Relaxed crystal structures

Zn2As2O7 (C2/c), relaxed in HSE06:
{"group": "C2/c", "cell": {"a": 20.282, "b": 8.46, "c": 9.694, "beta": 99.61}, "sites": [["Zn", "8f", 0.0167, 0.1847, 0.0403], ["Zn", "8f", 0.1635, 0.3174, 0.1645], ["Zn", "8f", 0.1858, 0.3135, 0.7107], ["As", "8f", 0.0676, 0.4825, 0.8665], ["As", "8f", 0.0999, 0.0031, 0.3159], ["As", "8f", 0.2407, 0.0192, 0.539], ["O", "4e", 0, 0.5937, 0.25], ["O", "8f", 0.0332, 0.0108, 0.8972], ["O", "8f", 0.0501, 0.3477, 0.435], ["O", "8f", 0.085, 0.337, 0.9844], ["O", "8f", 0.0937, 0.157, 0.2055], ["O", "8f", 0.1182, 0.1598, 0.7394], ["O", "8f", 0.13, 0.4972, 0.7729], ["O", "8f", 0.1614, 0.063, 0.4529], ["O", "8f", 0.2074, 0.4908, 0.5778], ["O", "8f", 0.2366, 0.1526, 0.1234], ["O", "8f", 0.2442, 0.3283, 0.3513]]}

Zn2As2O7 (Fd-3m), relaxed in HSE06:
{"group": "Fd-3m", "origin": 2, "cell": {"a": 9.455}, "sites": [["Zn", "16c", 0, 0, 0], ["As", "16d", 0.5, 0.5, 0.5], ["O", "8a", 0.125, 0.125, 0.125], ["O", "48f", 0.4271, 0.125, 0.125]]}

Zn2Sb2O7 (C2/c), relaxed in HSE06:
{"group": "C2/c", "cell": {"a": 12.086, "b": 9.655, "c": 6.179, "beta": 117.82}, "sites": [["Zn", "8f", 0.2495, 0.0165, 0.4974], ["Sb", "8f", 0.0662, 0.2507, 0.0936], ["O", "4e", 0, 0.744, 0.25], ["O", "8f", 0.1026, 0.2496, 0.4455], ["O", "8f", 0.1569, 0.0837, 0.1491], ["O", "8f", 0.1586, 0.417, 0.1552]]}

Cd2Sb2O7 (C2/m), relaxed in HSE06:
{"group": "C2/m", "cell": {"a": 6.569, "b": 9.82, "c": 5.422, "beta": 98.12}, "sites": [["Cd", "4g", 0, 0.2996, 0], ["Sb", "4i", 0.2623, 0, 0.3853], ["O", "2c", 0, 0, 0.5], ["O", "4i", 0.4278, 0, 0.7079], ["O", "8j", 0.2353, 0.1632, 0.2059]]}

Cd2As2O7 (C2/c), relaxed in HSE06:
{"group": "C2/c", "cell": {"a": 10.752, "b": 9.146, "c": 6.972, "beta": 117.38}, "sites": [["Cd", "8f", 0.2499, 0.4435, 0.5106], ["As", "8f", 0.0461, 0.2556, 0.0197], ["O", "4e", 0, 0.7146, 0.25], ["O", "8f", 0.1068, 0.2478, 0.4736], ["O", "8f", 0.1382, 0.1014, 0.1057], ["O", "8f", 0.1401, 0.4052, 0.1355]]}

Cd2As2O7 (Fd-3m), relaxed in HSE06:
{"group": "Fd-3m", "origin": 2, "cell": {"a": 9.752}, "sites": [["Cd", "16c", 0, 0, 0], ["As", "16d", 0.5, 0.5, 0.5], ["O", "8a", 0.125, 0.125, 0.125], ["O", "48f", 0.4322, 0.125, 0.125]]}

Zn2Sb2O7 (Fd-3m), relaxed in HSE06:
{"group": "Fd-3m", "origin": 2, "cell": {"a": 10.057}, "sites": [["Zn", "16c", 0, 0, 0], ["Sb", "16d", 0.5, 0.5, 0.5], ["O", "8a", 0.125, 0.125, 0.125], ["O", "48f", 0.4222, 0.125, 0.125]]}
